Relaxed point defects in Cu2InBSe4 (I-4)

Each is one defect in a periodic cell, named by the atoms that it adds and removes. Nearby atoms may have rearranged, and its site needn't be the most stable one. Unless it was free, the lattice is the bulk crystal's, which may come from another functional.

One interstitial Mn atom (B6Cu12In6MnSe24, charge +3, atomic moments summing to 3.8 μB), loosely relaxed in r2SCAN:
49
Lattice="2.7566 -8.2697 -5.4174 2.7566 8.2697 -5.4174 8.2697 -2.7566 5.4174" pbc="T T T"
Se 6.989 -1.144 -9.266
Cu 5.511 -2.755 -8.134
B 8.261 -0.021 -8.053
Se 3.934 -1.307 -6.96
Se 7.147 1.324 -6.964
Se 3.915 4.212 -6.984
Se 9.398 -1.32 -6.919
Cu 2.828 -8.265 -5.372
In 5.509 -5.417 -5.424
Cu 8.248 -2.783 -5.366
Cu 2.853 -2.687 -5.392
In 5.539 0.025 -5.403
Cu 8.251 2.717 -5.389
Cu 2.787 2.776 -5.445
In 5.519 5.495 -5.395
In 10.989 -0.028 -5.342
Se 6.804 -7.113 -3.88
Se 9.766 -3.94 -3.907
Se 12.362 -1.649 -3.869
Se 4.227 1.649 -3.882
Se 9.736 1.655 -3.86
Mn 9.462 -6.832 -3.803
Se 4.201 -3.865 -3.84
Se 6.831 -1.602 -3.841
Se 6.843 3.876 -3.847
Cu 7.884 -5.108 -2.962
Cu 2.796 0.015 -2.782
Cu 2.76 -5.513 -2.72
B 11.078 -2.76 -2.675
B 5.482 -2.681 -2.676
Cu 8.299 0.017 -2.72
B 5.517 2.773 -2.685
Cu 8.216 5.508 -2.677
Se 4.314 -1.403 -1.557
Se 9.927 -1.433 -1.572
Se 4.402 4.097 -1.555
Se 10.016 4.18 -1.629
Se 1.264 1.364 -1.504
Se 6.681 1.441 -1.506
Se 10.043 -7.073 -1.364
Se 6.531 -3.97 -1.446
In 8.481 2.867 -0.177
In 8.324 -2.757 -0.044
Cu 5.494 -0.049 -0.05
Se 9.627 -4.359 1.501
Se 7.016 -1.203 1.609
Se 9.598 1.11 1.556
B 8.335 -5.486 2.677
B 8.389 -0.095 2.831

One interstitial Mn atom (B6Cu12In6MnSe24, charge +1, atomic moments summing to 3.8 μB), loosely relaxed in r2SCAN:
49
Lattice="2.7566 -8.2697 -5.4174 2.7566 8.2697 -5.4174 8.2697 -2.7566 5.4174" pbc="T T T"
Cu 5.503 -0.032 -10.799
Se 6.89 -1.256 -9.251
Cu 5.395 -2.866 -8.135
B 8.063 -0.268 -7.826
Se 3.836 4.151 -6.981
Se 3.922 -1.338 -6.934
Se 7.141 1.266 -6.921
Se 9.361 -1.479 -6.698
In 5.441 -5.408 -5.5
In 5.463 5.405 -5.488
Cu 2.762 -2.743 -5.391
In 5.497 -0.015 -5.362
Cu 2.754 2.726 -5.39
Cu 8.307 2.721 -5.412
Cu 8.158 -3.007 -5.265
In 11.081 -0.009 -5.348
Se 7.165 -6.671 -4.136
Se 4.185 1.604 -3.855
Se 9.73 1.607 -3.885
Se 6.819 3.864 -3.929
Se 4.175 -3.886 -3.836
Se 9.806 -3.896 -3.827
Se 6.823 -1.659 -3.848
Se 12.394 -1.628 -3.828
Cu 8.343 -0.077 -2.772
Cu 2.768 -5.516 -2.708
B 5.51 -2.759 -2.673
B 11.083 -2.754 -2.664
Cu 2.717 0.013 -2.689
B 5.521 2.742 -2.725
Cu 8.23 5.455 -2.743
Cu 8.395 -5.356 -2.588
Se 6.765 1.454 -1.674
Se 4.379 4.078 -1.611
Se 9.883 -6.957 -1.501
Se 6.631 -4.071 -1.51
Se 9.91 -1.467 -1.519
Se 4.364 -1.427 -1.51
Se 1.086 1.427 -1.522
Se 9.891 4.061 -1.532
Cu 5.622 0.102 -0.153
In 8.264 -2.777 0.006
In 8.258 2.744 -0.001
Se 6.896 -1.154 1.541
Se 9.514 1.064 1.528
Se 9.579 -4.369 1.558
Mn 4.048 -0.701 1.709
B 8.264 -5.507 2.71
B 8.213 -0.013 2.749

One interstitial Mn atom (B6Cu12In6MnSe24, charge -1, atomic moments summing to 2.2 μB), loosely relaxed in r2SCAN:
49
Lattice="2.7566 -8.2697 -5.4174 2.7566 8.2697 -5.4174 8.2697 -2.7566 5.4174" pbc="T T T"
Se 6.95 -1.116 -9.291
Cu 5.199 -2.507 -8.268
B 8.279 -0.115 -7.987
Se 7.137 1.252 -6.899
Se 3.889 4.214 -6.947
Se 9.425 -1.407 -6.824
Se 3.86 -1.241 -6.787
In 5.689 -5.492 -5.382
Cu 8.369 -3.086 -5.437
In 11.067 -0.034 -5.366
Cu 2.751 -2.789 -5.314
In 5.54 0.043 -5.28
Se 6.84 -1.772 -3.976
Se 4.152 1.757 -3.957
Se 6.882 3.967 -3.977
Se 9.738 1.629 -3.888
Se 4.224 -3.944 -3.847
Se 12.361 -1.622 -3.777
Se 6.79 -7.222 -3.683
Se 9.795 -3.885 -3.697
Cu 8.468 -0.24 -2.959
B 5.343 3.121 -2.945
Cu 2.777 -5.507 -2.687
Cu 8.277 -5.536 -2.681
B 5.514 -2.77 -2.691
Cu 2.759 0.115 -2.694
B 11.03 2.784 -2.659
Cu 8.271 5.486 -2.643
B 11.032 -2.697 -2.546
Se 4.248 4.451 -1.878
Se 4.382 -1.41 -1.574
Se 6.89 0.846 -1.574
Se 9.898 -6.953 -1.468
Se 6.654 -4.058 -1.513
Se 9.884 -1.4 -1.455
Se 1.158 1.499 -1.47
Se 9.877 4.034 -1.471
Mn 5.458 2.558 -0.98
In 8.057 2.735 -0.083
Cu 11.013 -10.985 0.014
Cu 5.538 -5.542 -0.023
In 2.757 -2.682 -0.046
Cu 10.929 0.122 0.018
In 8.239 -2.724 0.056
Cu 5.492 0.055 0.162
Se 9.582 -4.342 1.586
Se 9.491 1.206 1.552
Se 6.959 -1.169 1.663
B 8.283 0.025 2.78

One interstitial Mn atom (B6Cu12In6MnSe24, charge -3, atomic moments summing to 2.2 μB), loosely relaxed in r2SCAN:
49
Lattice="2.7566 -8.2697 -5.4174 2.7566 8.2697 -5.4174 8.2697 -2.7566 5.4174" pbc="T T T"
Se 7.044 -1.038 -9.366
Cu 5.907 -2.497 -7.899
Se 4.074 -1.354 -6.977
Se 3.828 4.253 -7.03
Se 9.271 -1.294 -6.865
Se 7.071 1.336 -6.945
In 5.508 -5.512 -5.362
Cu 2.747 -2.569 -5.378
Cu 8.319 -2.857 -5.26
In 5.495 0.024 -5.281
Se 3.915 1.76 -4.164
Se 9.963 -4.074 -4.065
Se 12.436 -1.639 -4.014
Se 6.638 3.829 -3.981
Se 4.125 -3.867 -3.903
Se 6.878 -7.041 -3.79
Se 6.833 -1.684 -3.824
Se 9.667 1.59 -3.835
B 11.234 -2.912 -2.879
Cu 2.718 0.031 -2.938
B 5.21 2.738 -2.872
B 5.526 -8.187 -2.673
Cu 2.704 -5.499 -2.748
Cu 8.434 -5.428 -2.728
B 5.478 -2.793 -2.735
Cu 7.997 5.21 -2.628
Cu 8.651 0.16 -1.893
Se 6.36 1.424 -1.89
Se 10.114 -1.768 -1.689
Se 4.301 -1.4 -1.683
Se 6.637 -4.069 -1.558
Se 9.837 4.034 -1.573
Se 1.232 1.42 -1.52
Se 4.405 4.057 -1.485
Se 9.985 -6.891 -1.423
Cu 10.476 0.309 -0.261
In 8.311 2.279 -0.291
In 2.744 -2.707 -0.115
In 8.075 -2.413 -0.115
Cu 5.534 0.081 -0.109
In 8.265 -8.245 -0.042
Cu 5.534 -5.528 0.006
Mn 8.176 -0.028 0.916
Se 9.413 -4.235 1.397
Se 6.326 -1.289 1.66
Se 9.92 1.375 1.951
B 8.257 -5.426 2.604
B 8.623 0.242 2.94
Cu 8.283 -2.788 5.288

One interstitial Mn atom (B6Cu12In6MnSe24, charge +5, atomic moments summing to 3.8 μB), loosely relaxed in r2SCAN:
49
Lattice="2.7566 -8.2697 -5.4174 2.7566 8.2697 -5.4174 8.2697 -2.7566 5.4174" pbc="T T T"
Cu 5.496 -0.022 -10.792
Se 6.933 -1.163 -9.283
Cu 5.389 -2.646 -8.184
B 8.196 -0.056 -8.07
Cu 5.508 2.776 -8.099
Se 9.381 -1.338 -6.962
Se 7.13 1.32 -6.956
Se 3.861 4.19 -6.967
Se 3.86 -1.305 -6.919
In 5.241 -5.509 -5.404
Cu 8.276 -2.8 -5.421
In 5.538 -0.014 -5.412
Cu 2.785 2.747 -5.407
Mn 8.273 -5.527 -5.233
Se 6.763 -7.115 -3.881
Se 9.782 -3.92 -3.897
Se 6.847 -1.646 -3.87
Se 12.359 -1.595 -3.856
Se 4.208 1.599 -3.874
Se 9.708 1.625 -3.889
Se 6.827 3.901 -3.871
Se 4.143 -3.838 -3.813
Cu 8.387 -0.089 -2.812
B 5.516 2.763 -2.766
Cu 8.266 -5.503 -2.654
B 5.519 -2.723 -2.694
B 11.101 -2.695 -2.661
Cu 2.766 0.004 -2.709
Se 1.068 1.372 -1.582
Se 6.734 1.417 -1.601
Se 4.297 4.064 -1.582
Se 9.935 4.122 -1.615
Se 9.895 -6.956 -1.531
Se 6.632 -4.068 -1.533
Se 4.389 -1.414 -1.532
Se 9.918 -1.444 -1.528
In 8.249 -8.265 -0.015
Cu 5.513 -5.499 0.006
Cu 11.011 -5.507 0.02
In 2.757 -2.758 -0.038
In 8.255 -2.76 -0.01
Cu 5.51 0.044 -0.01
In 8.528 2.743 -0.015
Se 9.602 -4.359 1.546
Se 6.928 -1.125 1.526
Se 9.63 1.085 1.596
B 8.287 -5.502 2.663
Cu 5.498 -2.73 2.679
B 8.238 -0.01 2.702

One interstitial Mn atom (B6Cu12In6MnSe24, charge -2, atomic moments summing to 3 μB), loosely relaxed in r2SCAN:
49
Lattice="2.7566 -8.2697 -5.4174 2.7566 8.2697 -5.4174 8.2697 -2.7566 5.4174" pbc="T T T"
Se 7.051 -1.047 -9.346
Cu 5.464 2.784 -8.143
Cu 5.813 -2.473 -7.928
Se 3.999 -1.315 -6.973
Se 3.831 4.25 -6.998
Se 7.106 -4.168 -6.928
Se 7.089 1.342 -6.946
Se 9.295 -1.272 -6.837
In 5.528 -5.522 -5.373
Cu 2.768 -2.656 -5.417
Cu 8.306 -2.882 -5.279
In 5.525 0.005 -5.326
Se 9.964 -4.1 -4.09
Se 3.981 1.724 -4.134
Se 12.427 -1.626 -3.977
Se 4.139 -3.895 -3.911
Se 6.67 3.836 -3.927
Se 6.882 -7.086 -3.828
Se 6.832 -1.67 -3.831
Se 9.678 1.645 -3.83
B 11.174 -2.886 -2.888
Cu 2.717 0.061 -2.925
Cu 8.398 -5.446 -2.784
B 5.485 -2.793 -2.754
B 5.227 2.762 -2.831
B 5.538 -8.189 -2.675
Cu 7.935 5.275 -2.517
Cu 8.687 0.309 -1.885
Se 9.989 -1.719 -1.729
Se 4.273 -1.429 -1.718
Se 6.37 1.534 -1.715
Se 6.65 -4.09 -1.593
Se 9.914 4.144 -1.605
Se 9.924 -6.909 -1.458
Se 1.22 1.443 -1.537
In 8.491 2.388 -0.33
Cu 5.451 0.012 -0.165
Cu 10.558 0.185 -0.22
In 2.766 -2.723 -0.085
In 8.146 -2.589 -0.055
Cu 0.062 0.014 -0.065
In 8.261 -8.236 0.012
Cu 5.522 -5.497 0.003
Mn 8.117 -0.086 0.886
Se 9.513 -4.299 1.419
Se 6.296 -1.437 1.49
Se 9.841 1.386 1.918
B 8.286 -5.416 2.623
B 8.56 0.235 2.926

One interstitial Mn atom (B6Cu12In6MnSe24, atomic moments summing to 3 μB), loosely relaxed in r2SCAN:
49
Lattice="2.7566 -8.2697 -5.4174 2.7566 8.2697 -5.4174 8.2697 -2.7566 5.4174" pbc="T T T"
Cu 5.488 -0.013 -10.756
Se 6.669 -1.201 -9.013
Cu 5.325 -2.962 -8.052
B 7.889 -0.181 -7.752
Se 3.873 -1.333 -6.882
Se 3.91 4.249 -6.911
Se 7.09 1.392 -6.816
Se 9.32 -1.365 -6.723
In 5.501 -5.482 -5.536
Cu 8.304 -3.03 -5.354
Cu 2.744 -2.804 -5.373
Cu 2.807 2.759 -5.427
In 5.493 -0.026 -5.344
In 11.041 0.026 -5.336
Se 7.184 -6.76 -4.139
Se 6.935 -1.688 -3.973
Se 4.246 -3.929 -3.901
Se 4.187 1.609 -3.862
Se 6.813 3.862 -3.915
Se 9.846 -3.926 -3.832
Se 12.373 -1.576 -3.805
Se 9.742 1.643 -3.843
B 5.616 -2.773 -2.798
Cu 8.331 -0.067 -2.774
Cu 2.758 -5.454 -2.667
B 11.083 -2.745 -2.652
Cu 2.746 -0.012 -2.738
B 5.553 2.714 -2.735
B 11.04 2.782 -2.665
Cu 8.155 5.496 -2.744
Cu 8.43 -5.418 -2.621
Se 4.488 -1.466 -1.724
Se 6.705 -4.085 -1.571
Se 6.752 1.407 -1.645
Se 4.42 4.045 -1.614
Se 9.896 -7.009 -1.513
Se 9.911 -1.446 -1.521
Se 1.105 1.367 -1.53
Se 9.887 4.089 -1.512
Cu 5.545 -0.023 -0.155
Cu 5.606 -5.459 0.04
In 8.271 -2.774 -0.001
In 2.797 -2.635 -0.034
In 8.283 2.71 -0.018
Se 6.887 -1.2 1.547
Se 9.514 1.018 1.525
Se 9.582 -4.382 1.551
Mn 3.694 -0.713 1.658
B 8.216 -0.079 2.735

One interstitial Mn atom (B6Cu12In6MnSe24, charge +2, atomic moments summing to 4.7 μB), loosely relaxed in r2SCAN:
49
Lattice="2.7566 -8.2697 -5.4174 2.7566 8.2697 -5.4174 8.2697 -2.7566 5.4174" pbc="T T T"
Se 6.929 -1.132 -9.253
Cu 5.494 -2.766 -8.111
B 8.119 0.084 -7.965
Se 3.897 -1.319 -6.95
Se 3.815 4.048 -7.033
Se 7.015 1.403 -6.878
Se 9.258 -1.222 -6.822
In 5.298 5.428 -5.552
Cu 2.785 -8.257 -5.392
In 5.465 -5.447 -5.431
Cu 2.777 -2.75 -5.407
In 5.452 -0.012 -5.35
Cu 2.73 2.703 -5.362
Cu 8.206 -2.806 -5.323
Se 9.72 -3.884 -3.862
Se 12.332 -1.646 -3.893
Se 9.68 1.618 -3.893
Se 6.764 3.951 -3.899
Se 6.782 -7.03 -3.798
Se 4.184 -3.875 -3.837
Se 6.802 -1.606 -3.821
Se 4.183 1.632 -3.811
Cu 2.733 -5.533 -2.769
Cu 8.332 -5.461 -2.679
B 5.521 -2.755 -2.661
B 11.04 -2.757 -2.686
Cu 2.738 -0.001 -2.651
Cu 8.299 -0.028 -2.729
B 11.034 2.694 -2.723
B 5.489 2.785 -2.651
Se 6.697 1.488 -1.577
Se 9.895 -6.946 -1.522
Se 6.638 -4.088 -1.536
Se 9.894 -1.455 -1.535
Se 1.123 1.442 -1.516
Se 9.993 3.972 -1.479
Se 4.369 4.094 -1.514
Se 4.354 -1.442 -1.447
In 8.297 -8.248 0.034
Cu 5.501 -5.456 0.041
In 8.335 -2.855 -0.04
Cu 5.543 0.197 -0.017
In 8.264 2.761 0.048
Se 7.012 -1.142 1.498
Se 9.611 -4.411 1.579
Mn 4.36 -1.372 1.552
Se 9.573 1.122 1.566
Cu 5.914 -3.141 2.394
B 8.287 0.029 2.777

One interstitial Mn atom (B6Cu12In6MnSe24, charge +2, atomic moments summing to 4.7 μB), loosely relaxed in HSE06:
49
Lattice="2.7566 -8.2697 -5.4174 2.7566 8.2697 -5.4174 8.2697 -2.7566 5.4174" pbc="T T T"
Se 6.999 -1.114 -9.25
Cu 5.493 -2.757 -8.115
B 8.168 0.128 -7.985
Se 3.889 -1.296 -6.961
Se 3.796 4.041 -7.049
Se 7.029 1.378 -6.886
Se 9.262 -1.176 -6.817
In 5.283 5.409 -5.577
Cu 2.794 -8.258 -5.385
In 5.454 -5.439 -5.44
Cu 2.76 -2.746 -5.411
In 5.454 -0.013 -5.361
Cu 8.249 2.815 -5.37
Cu 8.206 -2.796 -5.318
Se 9.744 -3.877 -3.862
Se 12.316 -1.65 -3.885
Se 9.703 1.62 -3.894
Se 6.744 3.987 -3.892
Se 6.747 -7.026 -3.795
Se 4.209 -3.861 -3.837
Se 6.772 -1.598 -3.815
Se 4.228 1.646 -3.814
Cu 2.751 -5.533 -2.775
Cu 8.316 -5.46 -2.682
B 5.519 -2.751 -2.658
B 11.036 -2.756 -2.689
Cu 2.749 0.01 -2.654
Cu 8.298 -0.02 -2.721
B 11.031 2.685 -2.723
B 5.493 2.805 -2.653
Se 6.694 1.526 -1.586
Se 9.882 -6.97 -1.534
Se 6.626 -4.07 -1.535
Se 9.891 -1.479 -1.541
Se 1.112 1.464 -1.526
Se 4.371 4.087 -1.514
Se 4.352 -1.478 -1.437
Se 10.019 3.928 -1.442
Cu 5.543 0.185 -0.053
In 8.309 -8.252 0.043
In 8.332 -2.862 -0.047
Cu 10.979 -0.069 0.069
In 8.255 2.752 0.06
Se 7.01 -1.156 1.497
Se 9.581 -4.407 1.59
Mn 4.358 -1.411 1.564
Se 9.537 1.115 1.572
Cu 5.956 -3.191 2.441
B 8.264 0.015 2.768

One interstitial Mn atom (B6Cu12In6MnSe24, charge +1, atomic moments summing to 3.9 μB), relaxed in HSE06:
49
Lattice="2.7566 -8.2697 -5.4174 2.7566 8.2697 -5.4174 8.2697 -2.7566 5.4174" pbc="T T T"
Cu 5.515 -0.02 -10.802
Se 6.931 -1.249 -9.251
Cu 5.387 -2.863 -8.15
B 8.068 -0.29 -7.801
Se 3.83 4.16 -7
Se 3.92 -1.32 -6.931
Se 7.141 1.229 -6.912
Se 9.353 -1.477 -6.692
In 5.453 -5.399 -5.517
In 5.445 5.397 -5.492
Cu 2.747 -2.754 -5.389
In 5.495 -0.019 -5.356
In 11.069 -0.019 -5.352
Cu 2.743 2.72 -5.388
Cu 8.288 2.72 -5.406
Cu 8.141 -3.02 -5.236
Se 7.172 -6.657 -4.161
Se 9.75 1.612 -3.887
Se 6.801 3.888 -3.925
Se 4.199 -3.885 -3.83
Se 9.831 -3.899 -3.816
Se 6.787 -1.654 -3.829
Se 12.37 -1.636 -3.83
Se 4.206 1.61 -3.85
Cu 8.351 -0.079 -2.774
Cu 2.782 -5.532 -2.718
B 5.5 -2.758 -2.66
B 11.088 -2.759 -2.661
Cu 2.718 0.013 -2.677
B 5.515 2.764 -2.738
B 11.017 2.759 -2.711
Cu 8.262 5.429 -2.705
Cu 8.391 -5.352 -2.582
Se 6.781 1.509 -1.709
Se 4.381 4.084 -1.63
Se 9.866 -6.991 -1.508
Se 6.616 -4.058 -1.511
Se 4.358 -1.451 -1.489
Se 9.908 -1.498 -1.522
Se 1.083 1.462 -1.531
Se 9.91 4.035 -1.523
Cu 5.66 0.129 -0.193
In 8.255 -2.786 0
In 8.257 2.744 0.005
Se 6.902 -1.148 1.547
Se 9.484 1.061 1.526
Se 9.552 -4.368 1.564
Mn 4.077 -0.687 1.705
B 8.203 -0.014 2.741

One interstitial Mn atom (B6Cu12In6MnSe24, atomic moments summing to 3.1 μB), loosely relaxed in HSE06:
49
Lattice="2.7566 -8.2697 -5.4174 2.7566 8.2697 -5.4174 8.2697 -2.7566 5.4174" pbc="T T T"
Cu 5.51 -0.012 -10.751
Se 6.692 -1.202 -8.987
Cu 5.312 -2.966 -8.052
B 7.885 -0.189 -7.72
Se 3.873 -1.301 -6.89
Se 3.898 4.256 -6.935
Se 7.087 1.375 -6.8
Se 9.315 -1.356 -6.726
In 5.522 -5.481 -5.537
Cu 2.744 -2.804 -5.374
Cu 2.799 2.755 -5.418
Cu 8.293 -3.037 -5.343
In 5.49 -0.018 -5.343
In 11.038 0.015 -5.337
Se 7.206 -6.754 -4.163
Se 6.901 -1.684 -3.971
Se 4.274 -3.934 -3.903
Se 6.771 3.898 -3.918
Se 9.863 -3.926 -3.82
Se 12.352 -1.585 -3.809
Se 4.207 1.607 -3.848
Se 9.756 1.656 -3.849
B 5.614 -2.777 -2.799
Cu 8.335 -0.07 -2.786
Cu 2.77 -5.463 -2.674
B 11.079 -2.74 -2.655
Cu 2.756 -0.028 -2.716
B 5.551 2.729 -2.744
Cu 8.18 5.466 -2.718
Cu 8.435 -5.419 -2.605
Se 4.486 -1.506 -1.699
Se 6.767 1.452 -1.669
Se 6.694 -4.072 -1.577
Se 4.421 4.041 -1.631
Se 9.894 -7.04 -1.508
Se 9.906 -1.471 -1.521
Se 1.11 1.398 -1.53
Se 9.903 4.064 -1.51
Cu 5.599 -0.013 -0.196
In 8.261 -2.782 0
In 2.761 -2.633 -0.049
In 8.286 2.712 -0.01
Cu 5.585 -5.442 0.051
Se 9.483 1.011 1.533
Se 9.56 -4.383 1.552
Se 6.897 -1.196 1.556
Mn 3.681 -0.697 1.617
B 8.281 -5.489 2.744
B 8.211 -0.087 2.736

One interstitial Mn atom (B6Cu12In6MnSe24, charge -1, atomic moments summing to 2.4 μB), relaxed in HSE06:
49
Lattice="2.7566 -8.2697 -5.4174 2.7566 8.2697 -5.4174 8.2697 -2.7566 5.4174" pbc="T T T"
Se 6.992 -1.111 -9.291
Cu 5.204 -2.484 -8.273
Cu 5.527 2.753 -8.075
B 8.291 -0.096 -8.001
Se 7.154 1.241 -6.905
Se 3.879 4.243 -6.94
Se 9.408 -1.375 -6.83
Se 3.859 -1.208 -6.796
In 5.652 -5.456 -5.363
Cu 8.363 -3.058 -5.422
Cu 13.753 -2.724 -5.396
In 11.061 -0.034 -5.374
Cu 2.75 -2.786 -5.327
In 5.562 0.037 -5.295
Se 6.807 -1.78 -3.979
Se 4.18 1.736 -3.953
Se 6.858 3.976 -3.99
Se 9.768 1.637 -3.894
Se 4.22 -3.927 -3.81
Se 12.328 -1.61 -3.774
Se 6.78 -7.2 -3.708
Se 9.83 -3.893 -3.709
Cu 8.475 -0.253 -3.006
B 5.32 3.133 -3.001
Cu 8.279 -5.518 -2.689
B 5.503 -2.749 -2.685
Cu 2.744 0.112 -2.679
B 11.032 2.782 -2.67
B 11.024 -2.694 -2.551
Cu 8.259 5.47 -2.611
Se 4.249 4.427 -1.878
Se 4.396 -1.396 -1.57
Se 9.898 -6.977 -1.481
Se 6.647 -4.016 -1.52
Se 9.884 -1.408 -1.471
Se 6.929 0.823 -1.532
Se 1.151 1.521 -1.453
Se 9.881 3.995 -1.474
Mn 5.433 2.515 -1.01
In 2.766 -2.67 -0.06
In 8.076 2.688 -0.075
Cu 5.544 -5.532 -0.025
In 8.246 -2.713 0.048
Cu 10.922 0.118 0.026
Cu 5.509 -0.018 0.199
Se 9.557 -4.343 1.58
Se 9.481 1.197 1.582
Se 6.993 -1.196 1.699
B 8.285 0.016 2.786

One interstitial Mn atom (B6Cu12In6MnSe24, charge +3, atomic moments summing to 3.8 μB), loosely relaxed in HSE06:
49
Lattice="2.7566 -8.2697 -5.4174 2.7566 8.2697 -5.4174 8.2697 -2.7566 5.4174" pbc="T T T"
Se 7.028 -1.13 -9.264
Cu 5.515 -2.741 -8.146
B 8.279 -0.018 -8.051
Cu 5.51 2.746 -8.135
Se 3.932 -1.284 -6.957
Se 7.15 1.303 -6.968
Se 3.914 4.226 -6.974
Se 9.401 -1.304 -6.916
Cu 2.837 -8.254 -5.366
In 5.531 -5.412 -5.435
Cu 8.238 -2.775 -5.365
Cu 2.856 -2.702 -5.4
In 5.546 0.02 -5.406
In 10.991 -0.029 -5.355
Cu 8.25 2.697 -5.381
Cu 2.776 2.763 -5.442
In 5.519 5.479 -5.377
Se 6.797 -7.111 -3.868
Se 9.796 -3.948 -3.916
Se 12.329 -1.656 -3.875
Se 4.252 1.648 -3.875
Mn 9.456 -6.801 -3.831
Se 4.229 -3.879 -3.836
Se 6.806 -1.598 -3.824
Se 9.758 1.647 -3.843
Se 6.831 3.868 -3.835
Cu 7.847 -5.053 -2.97
Cu 2.799 0.007 -2.788
B 11.073 -2.772 -2.685
B 5.469 -2.682 -2.677
Cu 8.3 0.013 -2.698
B 5.516 2.777 -2.679
Cu 8.213 5.52 -2.692
Se 9.927 -1.469 -1.575
Se 4.301 -1.436 -1.555
Se 4.396 4.087 -1.563
Se 10.031 4.159 -1.629
Se 1.275 1.39 -1.516
Se 6.682 1.487 -1.487
Se 10.04 -7.094 -1.397
Se 6.513 -3.939 -1.428
In 8.489 2.869 -0.176
Cu 5.475 -0.08 -0.06
In 8.326 -2.756 -0.037
Se 9.609 -4.381 1.499
Se 9.568 1.124 1.55
Se 7.03 -1.179 1.611
B 8.338 -5.496 2.688
B 8.395 -0.1 2.826

One interstitial Mn atom (B6Cu12In6MnSe24, charge -3, atomic moments summing to 2.4 μB), loosely relaxed in HSE06:
49
Lattice="2.7566 -8.2697 -5.4174 2.7566 8.2697 -5.4174 8.2697 -2.7566 5.4174" pbc="T T T"
Se 7.08 -1.041 -9.352
Cu 5.919 -2.494 -7.879
Se 4.071 -1.318 -6.977
Se 7.088 1.312 -6.952
Se 3.835 4.288 -7.025
Se 9.29 -1.263 -6.858
In 5.533 -5.52 -5.369
Cu 2.746 -2.57 -5.392
In 5.491 0.042 -5.284
Cu 8.339 -2.841 -5.238
Se 3.926 1.783 -4.166
Se 10.017 -4.05 -4.064
Se 12.418 -1.623 -3.986
Se 6.621 3.833 -3.979
Se 4.159 -3.87 -3.928
Se 6.87 -7.051 -3.792
Se 6.809 -1.661 -3.833
Se 9.699 1.601 -3.837
B 11.231 -2.891 -2.864
Cu 2.692 0.057 -2.943
B 5.219 2.745 -2.883
Cu 8.462 -5.415 -2.761
B 5.472 -2.786 -2.759
B 5.545 -8.19 -2.677
Cu 2.719 -5.484 -2.74
Cu 7.966 5.229 -2.568
Cu 8.643 0.147 -1.957
Se 6.358 1.435 -1.905
Se 10.099 -1.765 -1.663
Se 4.277 -1.433 -1.723
Se 6.622 -4.059 -1.602
Se 9.832 4.018 -1.572
Se 1.215 1.424 -1.484
Se 4.429 4.034 -1.47
Se 9.974 -6.92 -1.426
Cu 10.499 0.333 -0.272
In 8.324 2.262 -0.297
In 2.761 -2.708 -0.104
In 8.07 -2.475 -0.109
Cu 5.446 0.082 -0.15
In 8.266 -8.245 -0.018
Cu 5.53 -5.52 0.002
Mn 8.164 -0.038 0.934
Se 9.401 -4.256 1.408
Se 6.31 -1.36 1.552
Se 9.908 1.341 1.999
B 8.249 -5.427 2.619
B 8.622 0.237 2.994
Cu 8.261 -2.809 5.319

One interstitial Mn atom (B6Cu12In6MnSe24, charge +5, atomic moments summing to 3.8 μB), loosely relaxed in HSE06:
49
Lattice="2.7566 -8.2697 -5.4174 2.7566 8.2697 -5.4174 8.2697 -2.7566 5.4174" pbc="T T T"
Cu 5.503 -0.013 -10.812
Se 6.953 -1.149 -9.287
Cu 5.408 -2.646 -8.179
B 8.213 -0.054 -8.081
Cu 5.501 2.761 -8.079
Se 9.385 -1.301 -6.971
Se 7.129 1.285 -6.963
Se 3.866 4.226 -6.975
Se 3.867 -1.28 -6.925
In 5.25 -5.512 -5.43
Cu 8.281 -2.767 -5.426
In 5.544 -0.031 -5.404
Cu 2.789 2.733 -5.419
Cu 8.243 2.752 -5.411
Mn 8.272 -5.508 -5.155
Se 6.72 -7.119 -3.902
Se 9.831 -3.902 -3.915
Se 6.837 -1.651 -3.855
Se 12.345 -1.598 -3.85
Se 4.229 1.597 -3.856
Se 9.729 1.63 -3.887
Se 6.804 3.904 -3.865
Se 4.161 -3.851 -3.809
Cu 8.389 -0.085 -2.797
B 5.529 -2.749 -2.699
B 11.092 -2.711 -2.667
Cu 2.769 -0.017 -2.712
B 5.513 2.772 -2.747
Cu 8.271 -5.497 -2.57
Se 4.382 -1.459 -1.56
Se 1.063 1.405 -1.631
Se 6.71 1.485 -1.574
Se 4.312 4.027 -1.555
Se 9.932 4.101 -1.621
Se 9.905 -6.989 -1.54
Se 6.626 -4.044 -1.514
Se 9.918 -1.48 -1.535
In 8.255 -8.28 -0.024
Cu 11.011 -5.511 0.006
In 2.75 -2.761 -0.018
In 8.242 -2.74 0
Cu 5.487 0.021 -0.036
In 8.529 2.75 -0.027
Se 9.575 -4.373 1.54
Se 6.936 -1.104 1.508
Se 9.625 1.093 1.584
B 8.275 -5.498 2.675
Cu 5.498 -2.725 2.671
B 8.231 0.003 2.672
